Relaxed structures from a DFT study of interstitial C at the coherent twin boundary on (111) in Ir (Fm-3m)

They can include metastable forms and reference structures, such as a clean host or a free molecule. Learned potentials proposed many of the starting structures, and made any amorphous part.

A guest at one site (CIr192), relaxed in r2SCAN:
193
Lattice="8.1569 -4.7094 0 0 9.4187 0 0 0 35.5277" pbc="T T T"
C 1.36 0.784 1.106
Ir 4.108 -0.802 2.233
Ir 6.8 -0.774 2.221
Ir 5.447 1.561 2.221
Ir 8.146 1.566 2.221
Ir 4.076 3.935 2.221
Ir 6.769 3.907 2.233
Ir 1.36 3.957 2.233
Ir 2.73 6.276 2.221
Ir 5.43 6.271 2.221
Ir 8.083 -3.097 2.286
Ir 2.793 1.612 2.286
Ir 1.36 8.548 2.286
Ir 2.726 -1.572 4.463
Ir 5.439 -1.571 4.458
Ir 1.36 0.784 4.497
Ir 4.084 0.779 4.463
Ir 6.798 0.784 4.457
Ir 0.002 3.146 4.463
Ir 2.718 3.146 4.463
Ir 5.438 3.139 4.458
Ir 8.15 3.137 4.463
Ir 1.36 5.495 4.458
Ir 4.079 5.494 4.457
Ir 6.792 5.489 4.463
Ir 6.796 -2.354 6.668
Ir 2.723 -0.003 6.67
Ir 5.439 0.001 6.664
Ir 8.155 0 6.664
Ir 1.36 2.359 6.67
Ir 4.081 2.355 6.668
Ir 6.798 2.353 6.664
Ir 2.721 4.709 6.664
Ir 5.437 4.71 6.664
Ir 8.153 4.707 6.67
Ir 1.36 7.061 6.668
Ir 4.078 7.062 6.664
Ir 1.36 -0.785 8.892
Ir 4.08 -0.786 8.891
Ir 6.8 -0.786 8.894
Ir 0.001 1.569 8.892
Ir 2.719 1.569 8.892
Ir 5.437 1.568 8.894
Ir 1.36 3.926 8.891
Ir 4.077 3.924 8.894
Ir 6.796 3.923 8.891
Ir 0 6.281 8.894
Ir 2.72 6.281 8.894
Ir 5.439 6.277 8.894
Ir 4.079 -2.355 11.118
Ir 6.798 -2.355 11.12
Ir 0 -0.001 11.119
Ir 2.719 -0.001 11.119
Ir 5.439 -0.001 11.118
Ir 1.36 2.355 11.119
Ir 4.078 2.354 11.12
Ir 6.797 2.354 11.118
Ir 0 4.709 11.118
Ir 2.719 4.709 11.118
Ir 5.438 4.709 11.118
Ir 1.36 7.064 11.12
Ir 6.798 -3.925 13.324
Ir 2.719 -1.57 13.324
Ir 5.438 -1.57 13.324
Ir 1.36 0.784 13.324
Ir 4.079 0.784 13.324
Ir 6.798 0.784 13.324
Ir 0 3.139 13.324
Ir 2.719 3.139 13.324
Ir 5.438 3.139 13.324
Ir 1.36 5.494 13.324
Ir 4.079 5.494 13.324
Ir 0 7.849 13.324
Ir 5.438 -3.14 15.544
Ir 1.36 -0.785 15.544
Ir 4.079 -0.785 15.544
Ir 6.798 -0.785 15.544
Ir 0 1.569 15.544
Ir 2.719 1.569 15.544
Ir 5.438 1.569 15.544
Ir 1.36 3.924 15.544
Ir 4.079 3.924 15.544
Ir 6.798 3.924 15.544
Ir 0 6.279 15.544
Ir 2.719 6.279 15.544
Ir 4.079 -2.355 17.761
Ir 6.798 -2.355 17.761
Ir 0 0 17.761
Ir 2.719 0 17.761
Ir 5.438 -0.001 17.761
Ir 1.36 2.354 17.761
Ir 4.079 2.354 17.761
Ir 6.798 2.354 17.761
Ir 0 4.709 17.761
Ir 2.719 4.709 17.761
Ir 5.438 4.709 17.761
Ir 1.36 7.063 17.761
Ir 6.798 -3.925 19.978
Ir 2.719 -1.57 19.978
Ir 5.438 -1.57 19.978
Ir 1.36 0.784 19.978
Ir 4.079 0.784 19.978
Ir 6.798 0.784 19.978
Ir 0 3.139 19.978
Ir 2.719 3.139 19.978
Ir 5.438 3.139 19.978
Ir 1.36 5.494 19.978
Ir 4.079 5.494 19.978
Ir 0 7.848 19.978
Ir 5.438 -3.14 22.198
Ir 1.36 -0.785 22.198
Ir 4.079 -0.785 22.198
Ir 6.798 -0.785 22.198
Ir 0.001 1.569 22.198
Ir 2.719 1.569 22.198
Ir 5.438 1.569 22.198
Ir 1.36 3.924 22.198
Ir 4.079 3.924 22.198
Ir 6.798 3.924 22.198
Ir 0 6.279 22.198
Ir 2.719 6.279 22.198
Ir 4.078 -2.355 24.403
Ir 6.797 -2.355 24.403
Ir 0 0 24.404
Ir 2.719 0 24.404
Ir 5.438 0 24.403
Ir 1.36 2.354 24.404
Ir 4.079 2.354 24.403
Ir 6.798 2.354 24.403
Ir 0 4.709 24.403
Ir 2.72 4.709 24.403
Ir 5.438 4.709 24.403
Ir 1.36 7.063 24.403
Ir 6.798 -3.925 26.629
Ir 2.719 -1.57 26.629
Ir 5.437 -1.57 26.629
Ir 1.36 0.784 26.629
Ir 4.079 0.785 26.629
Ir 6.798 0.784 26.63
Ir 0 3.139 26.629
Ir 2.72 3.139 26.629
Ir 5.439 3.14 26.629
Ir 1.36 5.493 26.629
Ir 4.079 5.494 26.63
Ir 0 7.848 26.629
Ir 4.078 -2.355 28.854
Ir 6.797 -2.355 28.856
Ir 0.001 0 28.855
Ir 2.719 0 28.855
Ir 5.437 0 28.854
Ir 1.36 2.354 28.855
Ir 4.08 2.355 28.856
Ir 6.799 2.355 28.854
Ir 0 4.708 28.854
Ir 2.719 4.708 28.854
Ir 5.439 4.71 28.854
Ir 1.36 7.063 28.856
Ir 8.154 -3.138 31.058
Ir 4.081 -0.786 31.059
Ir 6.798 -0.784 31.064
Ir 2.723 1.571 31.058
Ir 5.439 1.568 31.064
Ir 8.156 1.569 31.064
Ir 1.36 3.926 31.059
Ir 4.078 3.926 31.064
Ir 6.796 3.923 31.059
Ir 2.721 6.278 31.064
Ir 5.437 6.277 31.064
Ir 1.36 8.629 31.058
Ir 1.36 0.784 33.245
Ir 6.792 -3.92 33.279
Ir 5.437 -1.57 33.285
Ir 8.15 -1.568 33.279
Ir 4.084 0.789 33.279
Ir 6.798 0.784 33.284
Ir 2.726 3.141 33.279
Ir 5.439 3.14 33.285
Ir 1.36 5.493 33.285
Ir 4.079 5.494 33.284
Ir 0.002 7.841 33.279
Ir 2.718 7.841 33.279
Ir 6.77 -2.339 35.505
Ir 2.793 -0.043 35.453
Ir 5.447 0.007 35.518
Ir 8.147 0.003 35.518
Ir 6.8 2.343 35.518
Ir 1.36 2.439 35.453
Ir 4.107 2.371 35.505
Ir 2.73 4.712 35.518
Ir 5.43 4.716 35.518
Ir 8.084 4.666 35.453
Ir 1.36 7.031 35.505
Ir 4.076 7.053 35.518

A guest at one site (CIr192), relaxed in r2SCAN:
193
Lattice="8.1569 -4.7094 0 0 9.4187 0 0 0 35.5277" pbc="T T T"
Ir 4.078 -2.354 0.001
Ir 6.797 -2.354 0.001
Ir 0 0.001 0.001
Ir 2.719 0.001 0
Ir 5.438 0.001 0.001
Ir 1.359 2.355 0
Ir 4.078 2.355 0
Ir 6.797 2.355 0.001
Ir 0 4.71 0.001
Ir 2.719 4.71 0.001
Ir 5.438 4.71 0.001
Ir 1.36 7.065 0.001
Ir 5.438 -3.139 2.216
Ir 1.36 -0.785 2.216
Ir 4.078 -0.785 2.216
Ir 6.797 -0.784 2.216
Ir 0 1.571 2.216
Ir 2.719 1.57 2.216
Ir 5.438 1.571 2.216
Ir 1.359 3.925 2.216
Ir 4.079 3.925 2.216
Ir 6.797 3.925 2.216
Ir 0 6.28 2.216
Ir 2.719 6.28 2.216
Ir 6.797 -3.924 4.435
Ir 2.719 -1.57 4.434
Ir 5.438 -1.569 4.435
Ir 1.359 0.785 4.435
Ir 4.078 0.785 4.435
Ir 6.797 0.785 4.435
Ir -0.001 3.14 4.434
Ir 2.719 3.14 4.435
Ir 5.438 3.14 4.434
Ir 1.36 5.495 4.435
Ir 4.078 5.495 4.435
Ir 0 7.85 4.435
Ir 4.078 -2.354 6.639
Ir 6.797 -2.354 6.639
Ir 0 0.001 6.639
Ir 2.719 0.001 6.639
Ir 5.438 0.001 6.639
Ir 1.36 2.355 6.639
Ir 4.078 2.355 6.639
Ir 6.797 2.355 6.639
Ir 0 4.71 6.639
Ir 2.719 4.71 6.639
Ir 5.438 4.71 6.639
Ir 1.36 7.065 6.639
Ir 5.438 -3.139 8.864
Ir 1.36 -0.785 8.863
Ir 4.078 -0.785 8.863
Ir 6.797 -0.784 8.863
Ir 0 1.571 8.863
Ir 2.719 1.57 8.863
Ir 5.438 1.571 8.863
Ir 1.359 3.925 8.863
Ir 4.079 3.925 8.863
Ir 6.797 3.925 8.863
Ir 0 6.28 8.864
Ir 2.719 6.28 8.863
Ir 4.079 -2.354 11.088
Ir 6.797 -2.355 11.088
Ir -0.001 0 11.088
Ir 2.719 0.002 11.088
Ir 5.438 0 11.088
Ir 1.361 2.355 11.088
Ir 4.077 2.355 11.088
Ir 6.798 2.355 11.088
Ir 0 4.71 11.088
Ir 2.719 4.711 11.088
Ir 5.438 4.71 11.088
Ir 1.359 7.065 11.088
Ir 6.797 -3.924 13.294
Ir 2.719 -1.564 13.288
Ir 5.438 -1.569 13.294
Ir 1.36 0.786 13.293
Ir 4.078 0.786 13.293
Ir 6.797 0.785 13.294
Ir 0.004 3.138 13.288
Ir 2.719 3.139 13.293
Ir 5.433 3.138 13.288
Ir 1.36 5.495 13.294
Ir 4.078 5.495 13.294
Ir 0 7.85 13.294
Ir 5.438 -3.139 15.518
Ir 8.154 -3.141 15.511
Ir 4.082 -0.786 15.511
Ir 6.807 -0.79 15.502
Ir 2.719 1.57 15.518
Ir 5.441 1.568 15.511
Ir 1.36 3.929 15.511
Ir 4.078 3.929 15.511
Ir 6.788 3.92 15.502
Ir 0 6.28 15.518
Ir 2.719 6.291 15.502
Ir 1.356 8.633 15.511
Ir 4.08 -2.35 17.738
Ir 6.8 -2.357 17.738
Ir 2.719 -0.004 17.724
Ir 5.461 -0.013 17.697
Ir 1.355 2.357 17.724
Ir 4.082 2.357 17.724
Ir 6.794 2.352 17.738
Ir 0.004 4.709 17.738
Ir 2.719 4.736 17.697
Ir 5.434 4.709 17.738
Ir 8.134 4.697 17.697
Ir 1.358 7.069 17.738
Ir 1.181 0.682 19.89
Ir 4.257 0.682 19.89
Ir 2.719 3.347 19.89
Ir 5.459 -1.599 19.975
Ir 8.151 -1.566 19.973
Ir 6.833 0.782 19.975
Ir 5.444 3.144 19.973
Ir 8.136 3.111 19.975
Ir 1.344 5.528 19.975
Ir 4.094 5.528 19.975
Ir 6.761 5.491 19.975
Ir 2.719 7.842 19.973
C 2.719 1.57 20.573
Ir 5.438 -3.139 22.205
Ir 8.149 -3.139 22.218
Ir 4.082 -0.791 22.218
Ir 6.801 -0.787 22.209
Ir 5.446 1.57 22.218
Ir 1.355 3.932 22.218
Ir 4.082 3.932 22.218
Ir 6.793 3.923 22.209
Ir 0 6.28 22.205
Ir 2.719 6.284 22.209
Ir 1.355 8.627 22.218
Ir 2.719 1.57 22.464
Ir 8.156 -4.709 24.425
Ir 4.082 -2.357 24.428
Ir 6.793 -2.355 24.428
Ir 5.439 0 24.425
Ir 8.156 0.005 24.428
Ir 6.802 2.354 24.428
Ir 2.719 4.711 24.425
Ir 5.439 4.714 24.428
Ir 1.356 7.061 24.428
Ir 2.719 -0.039 24.477
Ir 1.325 2.375 24.477
Ir 4.113 2.375 24.477
Ir 6.796 -3.923 26.658
Ir 5.438 -1.571 26.658
Ir 8.143 -1.561 26.677
Ir 1.356 0.783 26.667
Ir 4.082 0.783 26.667
Ir 6.799 0.786 26.658
Ir 2.719 3.144 26.667
Ir 5.451 3.148 26.677
Ir 1.358 5.495 26.658
Ir 4.08 5.495 26.658
Ir 0 7.848 26.658
Ir 2.719 7.834 26.677
Ir 8.156 -4.71 28.888
Ir 4.08 -2.355 28.89
Ir 6.796 -2.356 28.89
Ir 2.719 0 28.889
Ir 5.439 0 28.888
Ir 1.359 2.355 28.889
Ir 4.079 2.355 28.889
Ir 6.799 2.354 28.89
Ir 0.001 4.712 28.89
Ir 2.719 4.711 28.888
Ir 5.437 4.712 28.89
Ir 1.357 7.064 28.89
Ir 5.438 -3.139 31.097
Ir 1.359 -0.785 31.093
Ir 4.079 -0.785 31.093
Ir 6.797 -0.784 31.095
Ir -0.001 1.57 31.093
Ir 2.719 1.57 31.092
Ir 5.438 1.57 31.093
Ir 1.359 3.926 31.093
Ir 4.078 3.926 31.093
Ir 6.797 3.925 31.095
Ir 0 6.28 31.097
Ir 2.719 6.28 31.095
Ir 6.797 -3.924 33.313
Ir 2.719 -1.569 33.312
Ir 5.438 -1.569 33.313
Ir 1.359 0.785 33.312
Ir 4.078 0.785 33.312
Ir 6.797 0.785 33.313
Ir 0 3.14 33.312
Ir 2.719 3.14 33.312
Ir 5.437 3.14 33.312
Ir 1.36 5.495 33.313
Ir 4.078 5.495 33.313
Ir 0 7.85 33.313
